Relaxed structures from a DFT study of interstitial F at the coincidence interface of Al-terminated θ-CuAl2(001) with two sheets of graphene

They can include metastable forms and reference structures, such as a clean host or a free molecule. Learned potentials proposed many of the starting structures, and made any amorphous part.

A slab (Al60C80Cu30F), relaxed in r2SCAN+rVV10 with the first 58 atoms held:
171
Lattice="5.9905 5.9905 0 -11.981 5.9905 0 0 0 29.23" pbc="T T F"
C -1.664 1.918 9.841
C -3.055 2.309 9.832
C 0.729 2.502 9.838
C -0.66 2.914 9.816
C -5.859 3.106 9.823
C -1.061 4.307 9.814
C -2.451 4.716 9.832
C -7.655 4.902 9.823
C 1.332 4.911 9.85
C -9.041 5.315 9.835
C -0.06 5.302 9.836
C -5.254 5.507 9.826
C 3.722 5.499 9.838
C 2.335 5.91 9.822
C -11.84 6.102 9.85
C -2.864 6.102 9.829
C -4.254 6.506 9.815
C -9.45 6.704 9.817
C -10.842 7.105 9.822
C 1.934 7.302 9.817
C -8.452 7.706 9.832
C 0.545 7.71 9.835
C -4.659 7.897 9.829
C -6.044 8.309 9.832
C -2.257 8.504 9.838
C -8.843 9.097 9.841
C -1.26 9.5 9.814
C -6.454 9.7 9.814
C -7.846 10.1 9.816
C -5.459 10.701 9.836
C 1.737 3.51 9.893
C -3.456 3.708 9.882
C -4.858 4.113 9.86
C -6.648 5.902 9.86
C 4.729 6.506 9.893
C -0.46 6.701 9.895
C -1.862 7.109 9.878
C -7.053 7.305 9.882
C -3.652 8.898 9.878
C -4.059 10.301 9.895
Cu -1.098 0.675 12.141
Cu 1.895 3.673 12.141
Cu -3.961 3.789 12.129
Cu -6.971 6.799 12.129
Cu -0.973 6.787 12.128
Cu -3.974 9.788 12.128
Al -3.086 1.701 13.387
Al -0.11 2.755 13.391
Al -7.935 4.728 13.38
Al -1.942 4.727 13.384
Al 3.975 4.66 13.391
Al -10.982 5.792 13.383
Al -4.933 5.828 13.38
Al 1.022 5.769 13.383
Al -9.06 7.675 13.387
Al -3.03 7.73 13.375
Al -6.034 8.819 13.384
Al -0.043 8.815 13.38
F -6.467 9.591 4.626
C -6.486 9.577 6.147
C -0.302 1.391 6.541
C -1.692 1.795 6.529
C 0.703 2.392 6.543
C -4.49 2.588 6.524
C -5.883 2.992 6.527
C -2.095 3.189 6.527
C -3.487 3.592 6.523
C 0.301 3.784 6.53
C -1.09 4.189 6.526
C -6.288 4.383 6.528
C 2.693 4.383 6.496
C -7.681 4.785 6.542
C 1.311 4.785 6.515
C -3.89 4.984 6.518
C -5.287 5.393 6.513
C 3.701 5.391 6.492
C -10.485 5.578 6.517
C -1.494 5.582 6.524
C -11.886 5.984 6.514
C -2.885 5.984 6.52
C -8.088 6.176 6.542
C 0.902 6.182 6.52
C -9.487 6.576 6.538
C -0.489 6.585 6.525
C -5.689 6.775 6.493
C 3.295 6.783 6.52
C -7.091 7.186 6.51
C 1.902 7.187 6.521
C -3.289 7.377 6.52
C -4.681 7.783 6.49
C -9.886 7.975 6.543
C -0.893 7.977 6.529
C -2.288 8.38 6.53
C -7.503 8.56 6.47
C -8.877 8.972 6.51
C -5.065 9.162 6.457
C -2.69 9.771 6.541
C -4.088 10.168 6.516
C -6.9 10.997 6.456
Cu -1.041 0.731 14.516
Cu 1.951 3.73 14.518
Cu -3.998 3.766 14.505
Cu -6.995 6.763 14.503
Cu -1.005 6.763 14.509
Cu -3.997 9.755 14.509
Al 1.016 1.689 15.717
Al -1.968 2.795 15.707
Al -6.048 4.715 15.696
Al -0.078 4.702 15.716
Al -9.046 5.807 15.709
Al -3.055 5.809 15.71
Al 2.909 5.786 15.717
Al -4.951 7.705 15.709
Al 1.036 7.705 15.71
Al -7.963 8.791 15.706
Al -1.953 8.804 15.714
Al -6.062 10.686 15.715
Cu -1.028 0.75 16.913
Cu 1.969 3.743 16.915
Cu -4.008 3.759 16.907
Cu -7.002 6.753 16.904
Cu -1.011 6.753 16.91
Cu -4.007 9.749 16.909
Al -3.048 1.724 18.092
Al -0.058 2.782 18.101
Al -7.97 4.723 18.093
Al -1.979 4.722 18.095
Al 4.001 4.713 18.1
Al -10.973 5.782 18.092
Al -4.976 5.785 18.087
Al 1.011 5.781 18.093
Al -9.035 7.712 18.091
Al -3.042 7.717 18.089
Al -6.038 8.78 18.093
Al -0.048 8.781 18.094
Cu -1.019 0.754 19.31
Cu -4.01 3.755 19.303
Cu 1.975 3.751 19.311
Cu -7.006 6.751 19.302
Cu -1.016 6.751 19.307
Cu -4.01 9.745 19.306
Al 1.03 1.704 20.477
Al -1.961 2.804 20.471
Al -6.063 4.702 20.465
Al -0.074 4.703 20.475
Al -9.055 5.803 20.471
Al -3.065 5.802 20.472
Al 2.925 5.801 20.477
Al -4.959 7.695 20.47
Al 1.032 7.697 20.473
Al -7.953 8.796 20.47
Al -1.961 8.796 20.474
Al -6.061 10.69 20.474
Cu -4.013 3.753 21.748
Cu -7.008 6.749 21.748
Cu -1.015 0.757 21.758
Cu 1.978 3.755 21.756
Cu -1.018 6.75 21.756
Cu -4.011 9.743 21.752
Al -3.09 1.685 22.718
Al -0.099 2.834 22.719
Al -7.929 4.679 22.719
Al -1.94 4.676 22.718
Al 4.058 4.67 22.719
Al -10.914 5.827 22.716
Al -4.939 5.818 22.717
Al 1.063 5.832 22.716
Al -9.08 7.675 22.718
Al -3.103 7.664 22.712
Al -6.083 8.816 22.72
Al -0.097 8.826 22.716

A slab (Al60C80Cu30), relaxed in r2SCAN+rVV10 with the first 58 atoms held:
170
Lattice="5.9905 5.9905 0 -11.981 5.9905 0 0 0 29.23" pbc="T T F"
C -1.664 1.918 9.841
C -3.055 2.309 9.832
C 0.729 2.502 9.838
C -0.66 2.914 9.816
C -5.859 3.106 9.823
C -1.061 4.307 9.814
C -2.451 4.716 9.832
C -7.655 4.902 9.823
C 1.332 4.911 9.85
C -9.041 5.315 9.835
C -0.06 5.302 9.836
C -5.254 5.507 9.826
C 3.722 5.499 9.838
C 2.335 5.91 9.822
C -11.84 6.102 9.85
C -2.864 6.102 9.829
C -4.254 6.506 9.815
C -9.45 6.704 9.817
C -10.842 7.105 9.822
C 1.934 7.302 9.817
C -8.452 7.706 9.832
C 0.545 7.71 9.835
C -4.659 7.897 9.829
C -6.044 8.309 9.832
C -2.257 8.504 9.838
C -8.843 9.097 9.841
C -1.26 9.5 9.814
C -6.454 9.7 9.814
C -7.846 10.1 9.816
C -5.459 10.701 9.836
C 1.737 3.51 9.893
C -3.456 3.708 9.882
C -4.858 4.113 9.86
C -6.648 5.902 9.86
C 4.729 6.506 9.893
C -0.46 6.701 9.895
C -1.862 7.109 9.878
C -7.053 7.305 9.882
C -3.652 8.898 9.878
C -4.059 10.301 9.895
Cu -1.098 0.675 12.141
Cu 1.895 3.673 12.141
Cu -3.961 3.789 12.129
Cu -6.971 6.799 12.129
Cu -0.973 6.787 12.128
Cu -3.974 9.788 12.128
Al -3.086 1.701 13.387
Al -0.11 2.755 13.391
Al -7.935 4.728 13.38
Al -1.942 4.727 13.384
Al 3.975 4.66 13.391
Al -10.982 5.792 13.383
Al -4.933 5.828 13.38
Al 1.022 5.769 13.383
Al -9.06 7.675 13.387
Al -3.03 7.73 13.375
Al -6.034 8.819 13.384
Al -0.043 8.815 13.38
C -0.278 1.515 6.489
C -3.078 2.309 6.489
C -4.471 2.713 6.489
C -0.682 2.908 6.488
C -2.075 3.312 6.488
C 1.715 3.507 6.491
C 0.321 3.911 6.489
C -4.875 4.106 6.49
C -6.269 4.51 6.489
C 2.717 4.51 6.489
C -2.479 4.705 6.489
C -3.872 5.109 6.489
C -9.068 5.305 6.489
C -0.082 5.305 6.49
C -10.462 5.708 6.488
C -1.476 5.708 6.49
C -6.672 5.904 6.49
C 2.314 5.904 6.489
C -8.066 6.307 6.489
C 0.92 6.307 6.489
C -4.276 6.503 6.489
C 4.71 6.503 6.491
C -5.669 6.906 6.489
C 3.316 6.906 6.489
C -10.865 7.102 6.489
C -1.88 7.102 6.491
C -3.273 7.505 6.491
C -8.469 7.701 6.489
C 0.516 7.701 6.489
C -9.863 8.104 6.489
C -0.877 8.104 6.49
C -6.073 8.3 6.489
C -7.466 8.703 6.488
C -3.677 8.899 6.491
C -5.07 9.302 6.49
C -1.281 9.498 6.489
C -2.674 9.901 6.49
C -7.87 10.097 6.489
C -5.474 10.696 6.489
C -6.867 11.099 6.49
Cu -1.041 0.732 14.517
Cu 1.951 3.73 14.519
Cu -3.998 3.766 14.507
Cu -6.995 6.763 14.504
Cu -1.005 6.763 14.51
Cu -3.997 9.755 14.51
Al 1.016 1.689 15.718
Al -1.968 2.795 15.708
Al -6.047 4.715 15.697
Al -0.078 4.703 15.717
Al -9.046 5.806 15.709
Al -3.054 5.808 15.712
Al 2.909 5.787 15.717
Al -4.951 7.704 15.709
Al 1.035 7.706 15.712
Al -7.963 8.791 15.706
Al -1.952 8.804 15.716
Al -6.062 10.686 15.715
Cu -1.028 0.75 16.914
Cu 1.969 3.743 16.916
Cu -4.008 3.759 16.909
Cu -7.002 6.752 16.905
Cu -1.011 6.753 16.912
Cu -4.007 9.749 16.91
Al -3.049 1.724 18.094
Al -0.059 2.783 18.101
Al -7.969 4.722 18.093
Al -1.98 4.723 18.099
Al 4.001 4.713 18.1
Al -10.972 5.782 18.091
Al -4.976 5.785 18.089
Al 1.011 5.781 18.096
Al -9.035 7.713 18.091
Al -3.041 7.717 18.091
Al -6.038 8.78 18.093
Al -0.047 8.78 18.098
Cu -1.018 0.754 19.309
Cu -4.011 3.755 19.307
Cu 1.975 3.751 19.311
Cu -7.006 6.751 19.303
Cu -1.016 6.751 19.311
Cu -4.01 9.744 19.306
Al 1.03 1.704 20.476
Al -1.96 2.804 20.472
Al -6.063 4.703 20.468
Al -0.073 4.702 20.478
Al -9.055 5.803 20.47
Al -3.064 5.801 20.478
Al 2.925 5.801 20.478
Al -4.958 7.694 20.47
Al 1.032 7.698 20.479
Al -7.953 8.796 20.471
Al -1.961 8.796 20.476
Al -6.062 10.689 20.473
Cu -7.009 6.75 21.749
Cu -1.014 0.756 21.756
Cu -4.013 3.753 21.753
Cu 1.979 3.755 21.757
Cu -1.018 6.749 21.762
Cu -4.012 9.743 21.75
Al -3.086 1.687 22.722
Al -0.093 2.827 22.723
Al -7.936 4.685 22.722
Al -1.934 4.668 22.718
Al 4.058 4.671 22.72
Al -10.917 5.823 22.716
Al -4.939 5.821 22.719
Al 1.067 5.833 22.718
Al -9.083 7.672 22.717
Al -3.103 7.667 22.715
Al -6.082 8.816 22.721
Al -0.104 8.833 22.717
